Relaxed structures from a DFT study of Li on Si's site in SiC (P63mc); 4H polytype, quasi-cubic (k) Si site, neutral

They can include metastable forms, forms that only their symmetry keeps from distorting, and reference structures, such as a clean host or a free molecule. Many lattices were held, and may come from another functional.

A supercell with the defect (36 C, 1 Li and 35 Si atoms, net moment 3 μB), relaxed in r2SCAN:
72
Lattice="9.228 0 0 4.614 7.9917 0 0 0 10.0714" pbc="T T T"
Si 7.7 2.672 0.009
Si 10.757 2.672 0.008
Si 6.163 5.333 0.008
Si 12.293 5.334 0.009
Si 7.691 7.98 0.009
Si 10.764 7.981 0.008
C 4.614 2.664 1.886
C 7.691 2.668 1.891
C 10.766 2.668 1.891
C 6.156 5.327 1.891
C 9.228 5.328 1.884
C 12.301 5.327 1.891
C 7.693 7.99 1.891
C 10.763 7.99 1.891
C 0 0.001 2.099
Si 3.076 1.776 2.518
Si 6.152 1.777 2.518
Si 9.228 1.797 2.527
Si 4.614 4.44 2.518
Si 7.692 4.442 2.519
Si 10.764 4.442 2.519
Si 6.17 7.094 2.527
Si 9.228 7.102 2.519
Si 12.286 7.094 2.527
C 3.076 1.776 4.411
C 6.152 1.777 4.411
C 9.229 1.785 4.428
C 4.614 4.44 4.411
C 7.692 4.442 4.407
C 10.764 4.442 4.407
C 6.159 7.1 4.428
C 9.228 7.102 4.407
C 12.297 7.101 4.428
Si 0 0.001 5.036
Si 3.082 -0.001 5.034
Si 6.146 0 5.035
Si 4.614 2.664 5.037
Si 7.688 2.67 5.034
Si 10.769 2.67 5.035
Si 6.156 5.323 5.035
Si 9.228 5.328 5.036
Si 12.3 5.324 5.034
C 0 0.001 6.94
C 4.614 2.664 6.925
C 7.691 2.671 6.913
C 10.766 2.671 6.913
C 6.158 5.325 6.913
C 9.228 5.328 6.922
C 12.298 5.326 6.913
C 7.695 7.988 6.913
C 10.76 7.989 6.913
Si 1.55 0.896 7.545
Si 7.678 0.895 7.545
Si 9.228 3.552 7.549
Si 4.614 6.202 7.545
Si 7.689 6.217 7.549
Si 10.767 6.217 7.549
Si 4.614 0.887 7.555
Si 3.075 3.554 7.555
Si 6.154 3.553 7.555
C 4.613 0.886 9.449
C 1.702 0.983 9.384
C 7.527 0.983 9.384
C 3.074 3.555 9.449
C 6.155 3.553 9.449
C 9.228 3.556 9.445
C 4.614 6.027 9.384
C 7.693 6.214 9.445
C 10.763 6.215 9.445
Li 0 0 10.038
Si 4.614 2.664 10.069
Si 9.228 5.328 10.068

A supercell with the defect (128 C, 1 Li and 127 Si atoms, net moment 3 μB), relaxed in r2SCAN:
256
Lattice="12.304 0 0 6.152 10.6556 0 0 0 20.1428" pbc="T T T"
Si 4.613 2.664 0
Si 7.691 2.665 -0.001
Si 10.765 2.681 0.008
Si 13.838 2.673 0.008
Si 6.153 5.328 -0.001
Si 9.232 5.33 0.003
Si 12.303 5.33 0.001
Si 15.373 5.33 0.005
Si 7.707 7.981 0.009
Si 10.768 7.989 0.001
Si 13.836 7.988 0.001
Si 16.898 7.986 0.012
Si 9.234 10.647 0.009
Si 12.303 10.647 0.005
Si 15.367 10.641 0.012
C 4.614 2.664 1.888
C 7.691 2.664 1.888
C 10.765 2.669 1.892
C 13.843 2.67 1.893
C 6.152 5.329 1.888
C 9.23 5.329 1.89
C 12.304 5.329 1.89
C 15.379 5.329 1.891
C 7.694 7.988 1.892
C 10.767 7.991 1.89
C 13.841 7.991 1.89
C 16.913 7.988 1.893
C 9.234 10.653 1.893
C 12.304 10.654 1.891
C 15.375 10.653 1.894
C 0.001 0.001 2.074
Si 3.076 1.776 2.52
Si 6.153 1.776 2.519
Si 9.23 1.777 2.52
Si 12.306 1.791 2.522
Si 4.615 4.441 2.519
Si 7.692 4.441 2.519
Si 10.767 4.444 2.523
Si 13.843 4.443 2.523
Si 6.153 7.105 2.52
Si 9.232 7.103 2.523
Si 12.304 7.104 2.521
Si 15.378 7.103 2.524
Si 7.703 9.762 2.522
Si 10.769 9.767 2.524
Si 13.84 9.766 2.524
Si 16.907 9.762 2.523
C 3.078 1.778 4.414
C 6.154 1.778 4.413
C 9.231 1.778 4.414
C 12.306 1.788 4.427
C 4.616 4.442 4.413
C 7.692 4.442 4.413
C 10.768 4.444 4.415
C 13.845 4.444 4.416
C 6.154 7.106 4.414
C 9.232 7.104 4.415
C 12.306 7.106 4.415
C 15.381 7.104 4.416
C 7.701 9.764 4.427
C 10.77 9.769 4.416
C 13.843 9.769 4.416
C 16.912 9.765 4.427
Si 0.002 0.001 5.031
Si 3.081 0.001 5.041
Si 6.153 0.001 5.038
Si 9.226 0.001 5.041
Si 1.541 2.668 5.041
Si 4.616 2.665 5.036
Si 7.691 2.665 5.036
Si 10.766 2.668 5.041
Si 3.077 5.329 5.038
Si 6.153 5.329 5.036
Si 9.229 5.329 5.038
Si 12.305 5.329 5.039
Si 4.614 7.99 5.041
Si 7.693 7.99 5.041
Si 10.768 7.992 5.039
Si 13.843 7.992 5.039
C 0.001 0 6.923
C 3.078 0.001 6.927
C 6.152 0.001 6.925
C 9.227 0.001 6.927
C 1.54 2.665 6.927
C 4.615 2.664 6.924
C 7.69 2.664 6.924
C 10.765 2.665 6.927
C 3.077 5.328 6.925
C 6.153 5.328 6.924
C 9.228 5.328 6.925
C 12.304 5.328 6.925
C 4.614 7.991 6.927
C 7.691 7.991 6.927
C 10.767 7.992 6.925
C 13.842 7.992 6.925
Si 1.537 0.887 7.555
Si 4.614 0.888 7.556
Si 7.689 0.888 7.556
Si 10.766 0.887 7.555
Si 3.077 3.551 7.556
Si 6.152 3.551 7.555
Si 9.227 3.552 7.556
Si 12.304 3.551 7.556
Si 4.614 6.214 7.556
Si 7.689 6.214 7.556
Si 10.765 6.215 7.555
Si 13.842 6.215 7.555
Si 6.152 8.88 7.555
Si 9.228 8.879 7.556
Si 12.304 8.88 7.555
Si 15.38 8.879 7.556
C 1.536 0.886 9.448
C 4.612 0.887 9.449
C 7.688 0.887 9.449
C 10.764 0.886 9.448
C 3.075 3.55 9.449
C 6.15 3.55 9.448
C 9.226 3.55 9.449
C 12.302 3.55 9.448
C 4.613 6.214 9.449
C 7.688 6.214 9.449
C 10.764 6.214 9.448
C 13.84 6.214 9.448
C 6.15 8.878 9.448
C 9.226 8.878 9.448
C 12.302 8.878 9.448
C 15.378 8.878 9.448
Si -0.001 -0.001 10.07
Si 3.075 -0.001 10.071
Si 6.151 0 10.071
Si 9.227 -0.001 10.071
Si 1.537 2.663 10.071
Si 4.614 2.663 10.072
Si 7.689 2.663 10.072
Si 10.765 2.663 10.071
Si 3.076 5.327 10.071
Si 6.151 5.327 10.072
Si 9.227 5.327 10.071
Si 12.303 5.327 10.07
Si 4.613 7.991 10.071
Si 7.689 7.991 10.071
Si 10.765 7.991 10.07
Si 13.841 7.991 10.07
C 0 0 11.957
C 3.076 0 11.958
C 6.152 0 11.957
C 9.228 0 11.958
C 1.538 2.664 11.958
C 4.614 2.664 11.959
C 7.689 2.664 11.959
C 10.766 2.664 11.958
C 3.076 5.327 11.957
C 6.152 5.327 11.959
C 9.228 5.327 11.957
C 12.304 5.328 11.957
C 4.614 7.991 11.958
C 7.69 7.992 11.958
C 10.766 7.991 11.957
C 13.841 7.991 11.956
Si 3.077 1.777 12.589
Si 6.153 1.777 12.59
Si 9.228 1.777 12.588
Si 12.305 1.776 12.588
Si 4.615 4.44 12.59
Si 7.691 4.44 12.59
Si 10.767 4.441 12.587
Si 13.843 4.441 12.587
Si 6.153 7.104 12.588
Si 9.23 7.104 12.587
Si 12.305 7.104 12.588
Si 15.38 7.104 12.586
Si 7.69 9.769 12.588
Si 10.767 9.768 12.587
Si 13.842 9.768 12.586
Si 16.919 9.769 12.587
C 3.078 1.778 14.481
C 6.154 1.778 14.483
C 9.23 1.778 14.481
C 12.306 1.777 14.482
C 4.616 4.442 14.483
C 7.692 4.442 14.483
C 10.768 4.444 14.478
C 13.844 4.443 14.479
C 6.154 7.105 14.48
C 9.232 7.105 14.478
C 12.306 7.105 14.481
C 15.38 7.105 14.478
C 7.691 9.77 14.481
C 10.769 9.768 14.479
C 13.842 9.768 14.478
C 16.921 9.77 14.48
Si 0.001 0.001 15.106
Si 3.079 -0.001 15.101
Si 6.153 0 15.105
Si 1.539 2.667 15.101
Si 4.615 2.665 15.107
Si 7.692 2.665 15.107
Si 10.767 2.668 15.1
Si 3.076 5.329 15.105
Si 6.153 5.329 15.107
Si 9.23 5.329 15.105
Si 12.305 5.329 15.105
Si 7.694 7.991 15.099
Si 10.768 7.992 15.105
Si 13.842 7.992 15.104
Si 16.916 7.991 15.099
Si 15.378 10.654 15.099
C 0 0 17.01
C 6.152 -0.001 16.992
C 4.614 2.664 16.996
C 7.691 2.664 16.995
C 10.768 2.671 16.982
C 13.841 2.67 16.983
C 3.075 5.328 16.992
C 6.153 5.329 16.995
C 9.23 5.329 16.992
C 12.304 5.329 16.993
C 7.698 7.989 16.982
C 10.767 7.991 16.993
C 13.841 7.991 16.993
C 16.911 7.989 16.981
C 9.233 10.651 16.983
C 15.375 10.651 16.981
Si 1.549 0.894 17.621
Si 4.613 0.886 17.624
Si 7.689 0.886 17.623
Si 10.753 0.895 17.612
Si 3.074 3.552 17.625
Si 6.152 3.551 17.626
Si 9.229 3.553 17.625
Si 12.304 3.552 17.621
Si 4.612 6.216 17.623
Si 7.692 6.216 17.624
Si 10.766 6.215 17.624
Si 13.841 6.215 17.624
Si 6.152 8.865 17.609
Si 9.228 8.879 17.621
Si 12.303 8.879 17.624
Si 15.378 8.879 17.62
C 4.627 0.885 19.519
C 7.676 0.886 19.518
C 1.697 0.979 19.461
C 10.587 0.987 19.453
C 3.08 3.564 19.519
C 6.151 3.551 19.52
C 9.222 3.565 19.52
C 12.303 3.555 19.517
C 4.606 6.204 19.518
C 7.698 6.203 19.519
C 10.766 6.215 19.519
C 13.838 6.215 19.519
C 6.149 8.67 19.45
C 9.231 8.876 19.517
C 12.302 8.876 19.519
C 15.371 8.874 19.517
Li 18.446 10.646 20.093

A supercell with the defect (36 C, 1 Li and 35 Si atoms, net moment 3 μB), relaxed in HSE06 with r2SCAN's correction to the forces for the k-mesh:
72
Lattice="9.2062 0 0 4.6031 7.9728 0 0 0 10.0483" pbc="T T T"
Si 7.678 2.665 0.009
Si 10.728 2.665 0.008
Si 6.146 5.317 0.008
Si 12.26 5.318 0.009
Si 7.671 7.957 0.009
Si 10.735 7.957 0.008
C 4.603 2.657 1.882
C 7.673 2.66 1.887
C 10.741 2.661 1.887
C 6.141 5.313 1.887
C 9.206 5.314 1.88
C 12.272 5.313 1.887
C 7.675 7.97 1.887
C 10.738 7.97 1.887
C 0 -0.001 2.097
Si 3.072 1.773 2.512
Si 6.14 1.774 2.512
Si 9.209 1.798 2.524
Si 4.606 4.431 2.512
Si 7.677 4.432 2.514
Si 10.741 4.432 2.514
Si 6.161 7.077 2.524
Si 9.209 7.086 2.514
Si 12.257 7.077 2.524
C 3.075 1.777 4.4
C 6.144 1.778 4.4
C 9.213 1.786 4.417
C 4.609 4.435 4.401
C 7.681 4.436 4.396
C 10.745 4.436 4.396
C 6.151 7.088 4.417
C 9.213 7.09 4.396
C 12.274 7.089 4.417
Si 0.003 0.003 5.023
Si 3.078 0.002 5.023
Si 6.134 0.002 5.023
Si 1.54 2.667 5.023
Si 4.606 2.661 5.025
Si 7.673 2.667 5.023
Si 3.068 5.314 5.023
Si 6.145 5.313 5.023
Si 9.209 5.318 5.024
C 0.001 -0.001 6.922
C 4.604 2.657 6.91
C 7.673 2.664 6.897
C 10.741 2.664 6.898
C 6.144 5.312 6.898
C 9.207 5.315 6.906
C 12.27 5.312 6.897
C 7.678 7.969 6.897
C 10.736 7.969 6.898
Si 1.544 0.89 7.525
Si 4.601 0.882 7.538
Si 7.659 0.89 7.525
Si 3.066 3.542 7.538
Si 6.137 3.542 7.538
Si 9.205 3.54 7.532
Si 4.601 6.185 7.526
Si 7.669 6.199 7.532
Si 10.74 6.199 7.532
C 4.597 0.878 9.427
C 1.689 0.973 9.363
C 7.505 0.973 9.363
C 3.061 3.54 9.427
C 6.134 3.539 9.427
C 9.2 3.542 9.423
C 4.597 6.012 9.364
C 7.669 6.193 9.423
C 10.731 6.194 9.423
Si 4.6 2.656 10.046
Si 9.203 5.313 10.045
Li 13.806 7.97 10.02

A supercell with the defect (36 C, 1 Li and 35 Si atoms, net moment 3 μB), relaxed in PBEsol with r2SCAN's correction to the forces for the k-mesh:
72
Lattice="9.2371 0 0 4.6185 7.9995 0 0 0 10.0796" pbc="T T T"
Si 7.706 2.667 0.01
Si 10.762 2.672 0.01
Si 6.162 5.337 0.009
Si 12.304 5.34 0.009
Si 7.694 7.982 0.011
Si 10.774 7.985 0.008
C 4.619 2.665 1.888
C 7.698 2.669 1.895
C 10.777 2.669 1.894
C 6.162 5.329 1.895
C 9.237 5.331 1.887
C 12.313 5.33 1.894
C 7.7 7.995 1.895
C 10.773 7.996 1.893
C 4.619 7.997 2.091
Si 3.081 1.778 2.52
Si 6.161 1.778 2.52
Si 9.24 1.793 2.526
Si 4.621 4.445 2.52
Si 7.702 4.446 2.522
Si 10.777 4.447 2.522
Si 6.173 7.103 2.526
Si 9.24 7.109 2.522
Si 12.306 7.104 2.525
C 3.086 1.784 4.415
C 6.165 1.784 4.415
C 9.245 1.793 4.432
C 4.625 4.45 4.415
C 7.707 4.452 4.411
C 10.781 4.452 4.411
C 6.172 7.112 4.432
C 9.244 7.114 4.41
C 12.315 7.113 4.431
Si 0.003 0.004 5.034
Si 3.089 0.002 5.037
Si 6.155 0.003 5.038
Si 1.545 2.677 5.037
Si 4.622 2.67 5.041
Si 7.699 2.676 5.038
Si 3.078 5.332 5.038
Si 6.165 5.331 5.039
Si 9.24 5.337 5.041
C 0.001 0.001 6.94
C 4.62 2.666 6.932
C 7.699 2.673 6.919
C 10.777 2.674 6.919
C 6.165 5.33 6.921
C 9.238 5.333 6.928
C 12.311 5.331 6.92
C 7.704 7.995 6.918
C 10.772 7.995 6.92
Si 1.549 0.894 7.549
Si 4.617 0.885 7.562
Si 7.684 0.893 7.554
Si 3.077 3.555 7.562
Si 6.158 3.553 7.563
Si 9.235 3.552 7.556
Si 4.617 6.208 7.557
Si 7.695 6.219 7.556
Si 10.775 6.22 7.557
C 1.699 0.98 9.389
C 7.531 0.975 9.392
C 4.612 6.036 9.396
C 4.609 0.88 9.457
C 6.155 3.549 9.457
C 3.07 3.552 9.457
C 9.23 3.554 9.452
C 7.694 6.213 9.452
C 10.765 6.214 9.452
Li 9.237 0.006 10.049
Si 4.615 2.663 10.079
Si 9.233 5.331 10.077
